Relaxed structures: Pm-3m HoMg(100) on Fm-3m Cu(100)

4 cells of HoMg(100) on 9 of Cu(100), with [001] along [011]; the film is strained by +0.6% and +0.6% in the plane and −0.6% along its normal. The learned potential PET-MAD placed the film on the substrate, for up to three pairs of terminations. DFT then relaxed up to 6 Å on each side of the interface, with the rest of the substrate held and the rest of the film rigid, and the same atoms of each slab alone.

The interface (63 Cu, 16 Ho and 16 Mg atoms), relaxed in r2SCAN+rVV10:
95
Lattice="7.5718 0 0 0 7.5718 0 0 0 40.32" pbc="T T F"
Cu 0 2.523 7.101
Cu 2.524 2.523 7.101
Cu 5.048 2.523 7.101
Cu 0 5.047 7.101
Cu 2.524 5.047 7.101
Cu 5.048 5.047 7.101
Cu 0 7.57 7.101
Cu 2.524 7.57 7.101
Cu 5.048 7.57 7.101
Cu 1.261 1.261 8.819
Cu 3.785 1.261 8.819
Cu 6.309 1.261 8.819
Cu 1.261 3.784 8.819
Cu 3.785 3.784 8.819
Cu 6.309 3.784 8.819
Cu 1.261 6.308 8.819
Cu 3.785 6.308 8.819
Cu 6.309 6.308 8.819
Cu 0.001 0.001 10.597
Cu 2.525 0.001 10.597
Cu 5.048 0.001 10.597
Cu 0.001 2.525 10.597
Cu 2.525 2.525 10.597
Cu 5.048 2.525 10.597
Cu 0.001 5.049 10.597
Cu 2.525 5.049 10.597
Cu 5.048 5.049 10.597
Cu 1.262 1.262 12.351
Cu 3.786 1.262 12.351
Cu 6.31 1.262 12.351
Cu 1.262 3.786 12.351
Cu 3.786 3.786 12.351
Cu 6.31 3.786 12.351
Cu 1.262 6.31 12.351
Cu 3.786 6.31 12.351
Cu 6.31 6.31 12.351
Cu 2.569 2.568 14.141
Cu 7.564 2.567 14.134
Cu 2.568 7.563 14.135
Cu 7.561 7.56 14.128
Cu 5.049 2.573 14.155
Cu 5.049 5.05 14.167
Cu 2.574 5.051 14.154
Cu 7.562 5.05 14.151
Cu 5.049 7.56 14.152
Cu 1.294 1.293 15.758
Cu 3.827 1.307 15.91
Cu 6.3 1.301 15.853
Cu 1.31 3.828 15.906
Cu 1.304 6.3 15.857
Cu 6.296 3.832 16.01
Cu 3.832 6.297 16.019
Cu 6.29 6.29 15.956
Cu 3.841 3.842 16.086
Cu 0.058 0.059 17.451
Cu 0.072 2.491 17.541
Cu 2.489 0.075 17.555
Cu 2.494 2.496 17.644
Cu 5.114 0.083 17.723
Cu 0.082 5.108 17.717
Cu 5.128 2.5 17.847
Cu 2.5 5.124 17.859
Cu 5.154 5.145 18.207
Ho 7.12 3.446 19.944
Ho 3.472 7.09 19.947
Ho 7.114 7.084 19.926
Ho 3.474 3.45 19.966
Mg 1.526 1.497 21.858
Mg 5.324 1.496 21.863
Mg 1.524 5.294 21.863
Mg 5.323 5.292 21.896
Ho 3.43 3.4 23.697
Ho 7.222 3.402 23.702
Ho 3.432 7.193 23.701
Ho 7.221 7.192 23.707
Mg 1.542 1.513 25.529
Mg 5.328 1.513 25.529
Mg 1.542 5.299 25.529
Mg 5.328 5.299 25.529
Ho 3.435 3.406 27.399
Ho 7.221 3.406 27.399
Ho 3.435 7.191 27.399
Ho 7.221 7.191 27.399
Mg 1.544 1.512 29.277
Mg 5.329 1.512 29.277
Mg 1.544 5.298 29.277
Mg 5.329 5.298 29.277
Ho 3.433 3.405 31.192
Ho 7.219 3.405 31.192
Ho 3.433 7.191 31.192
Ho 7.219 7.191 31.192
Mg 1.542 1.512 33.149
Mg 5.328 1.512 33.149
Mg 1.542 5.298 33.149
Mg 5.328 5.298 33.149

The strained slab of Pm-3m HoMg(100) alone (16 Ho and 16 Mg atoms), relaxed in r2SCAN+rVV10:
32
Lattice="7.5718 0 0 0 7.5718 0 0 0 26.88" pbc="T T F"
Ho 3.628 3.606 6.918
Ho 7.414 3.606 6.918
Ho 3.628 7.392 6.918
Ho 7.414 7.392 6.918
Mg 1.735 1.713 8.698
Mg 5.521 1.713 8.698
Mg 1.735 5.499 8.698
Mg 5.521 5.499 8.698
Ho 3.628 3.605 10.575
Ho 7.414 3.606 10.575
Ho 3.628 7.392 10.575
Ho 7.414 7.392 10.575
Mg 1.735 1.712 12.459
Mg 5.521 1.712 12.459
Mg 1.735 5.498 12.459
Mg 5.521 5.498 12.459
Ho 3.628 3.605 14.329
Ho 7.414 3.605 14.329
Ho 3.628 7.391 14.329
Ho 7.414 7.391 14.329
Mg 1.737 1.712 16.207
Mg 5.522 1.712 16.207
Mg 1.737 5.498 16.207
Mg 5.522 5.498 16.207
Ho 3.626 3.605 18.122
Ho 7.412 3.605 18.122
Ho 3.626 7.391 18.122
Ho 7.412 7.391 18.122
Mg 1.735 1.712 20.079
Mg 5.521 1.712 20.079
Mg 1.735 5.498 20.079
Mg 5.521 5.498 20.079

The interface (63 Cu, 16 Ho and 16 Mg atoms), relaxed in r2SCAN+rVV10:
95
Lattice="7.5718 0 0 0 7.5718 0 0 0 38.4" pbc="T T F"
Cu 0 2.523 6.524
Cu 2.524 2.523 6.524
Cu 5.048 2.523 6.524
Cu 0 5.047 6.524
Cu 2.524 5.047 6.524
Cu 5.048 5.047 6.524
Cu 0 7.57 6.524
Cu 2.524 7.57 6.524
Cu 5.048 7.57 6.524
Cu 1.261 1.261 8.242
Cu 3.785 1.261 8.242
Cu 6.309 1.261 8.242
Cu 1.261 3.784 8.242
Cu 3.785 3.784 8.242
Cu 6.309 3.784 8.242
Cu 1.261 6.308 8.242
Cu 3.785 6.308 8.242
Cu 6.309 6.308 8.242
Cu 0.001 0.001 10.02
Cu 2.525 0.001 10.02
Cu 5.048 0.001 10.02
Cu 0.001 2.525 10.02
Cu 2.525 2.525 10.02
Cu 5.048 2.525 10.02
Cu 0.001 5.049 10.02
Cu 2.525 5.049 10.02
Cu 5.048 5.049 10.02
Cu 1.262 1.262 11.773
Cu 3.786 1.262 11.773
Cu 6.31 1.262 11.773
Cu 1.262 3.786 11.773
Cu 3.786 3.786 11.773
Cu 6.31 3.786 11.773
Cu 1.262 6.31 11.773
Cu 3.786 6.31 11.773
Cu 6.31 6.31 11.773
Cu 0.017 0.016 13.543
Cu 5.032 0.016 13.543
Cu 0.017 5.032 13.543
Cu 5.032 5.032 13.543
Cu 2.524 0.008 13.561
Cu 0.009 2.524 13.561
Cu 2.524 2.524 13.561
Cu 5.04 2.524 13.561
Cu 2.524 5.04 13.561
Cu 6.311 6.31 15.226
Cu 6.311 1.261 15.31
Cu 6.311 3.787 15.31
Cu 1.262 6.31 15.31
Cu 3.788 6.31 15.309
Cu 1.275 1.274 15.375
Cu 3.775 1.274 15.374
Cu 1.275 3.774 15.375
Cu 3.775 3.774 15.374
Cu 5.105 2.524 17.116
Cu 7.518 2.524 17.119
Cu 2.526 5.103 17.118
Cu 5.108 5.106 17.052
Cu 7.515 5.106 17.054
Cu 2.526 7.517 17.118
Cu 5.108 7.513 17.052
Cu 7.515 7.514 17.054
Cu 2.526 2.524 17.247
Mg 1.032 1.028 18.994
Mg 4.025 1.029 18.993
Mg 1.032 4.02 18.994
Mg 4.025 4.02 18.993
Ho 6.314 6.31 19.814
Ho 6.315 2.524 20.59
Ho 2.53 6.31 20.587
Ho 2.53 2.524 21.177
Mg 0.454 0.447 22.377
Mg 4.606 0.447 22.377
Mg 0.454 4.601 22.377
Mg 4.606 4.601 22.377
Ho 2.53 2.524 24.334
Ho 6.316 2.524 24.334
Ho 2.53 6.31 24.334
Ho 6.316 6.31 24.334
Mg 0.637 0.631 26.204
Mg 4.423 0.631 26.204
Mg 0.637 4.417 26.204
Mg 4.423 4.417 26.204
Ho 2.525 2.526 28.11
Ho 6.311 2.526 28.11
Ho 2.525 6.312 28.11
Ho 6.311 6.312 28.11
Mg 0.636 0.634 30.011
Mg 4.422 0.634 30.011
Mg 0.636 4.42 30.011
Mg 4.422 4.42 30.011
Ho 2.527 2.526 31.85
Ho 6.313 2.526 31.85
Ho 2.527 6.312 31.85
Ho 6.313 6.312 31.85

The strained slab of Pm-3m HoMg(100) alone (16 Ho and 16 Mg atoms), relaxed in r2SCAN+rVV10:
32
Lattice="7.5718 0 0 0 7.5718 0 0 0 26.88" pbc="T T F"
Mg 0.632 0.642 6.846
Mg 4.439 0.638 6.845
Mg 0.639 4.404 6.847
Mg 4.434 4.412 6.846
Ho 2.538 2.523 8.834
Ho 6.322 2.524 8.84
Ho 2.535 6.311 8.829
Ho 6.322 6.309 8.833
Mg 0.643 0.629 10.717
Mg 4.426 0.627 10.717
Mg 0.644 4.418 10.717
Mg 4.425 4.419 10.717
Ho 2.535 2.523 12.562
Ho 6.321 2.523 12.562
Ho 2.535 6.309 12.562
Ho 6.321 6.309 12.562
Mg 0.642 0.63 14.432
Mg 4.428 0.63 14.432
Mg 0.642 4.416 14.432
Mg 4.428 4.416 14.432
Ho 2.53 2.525 16.339
Ho 6.316 2.525 16.339
Ho 2.53 6.311 16.339
Ho 6.316 6.311 16.339
Mg 0.642 0.633 18.24
Mg 4.428 0.633 18.24
Mg 0.642 4.419 18.24
Mg 4.428 4.419 18.24
Ho 2.532 2.525 20.079
Ho 6.318 2.525 20.079
Ho 2.532 6.311 20.079
Ho 6.318 6.311 20.079
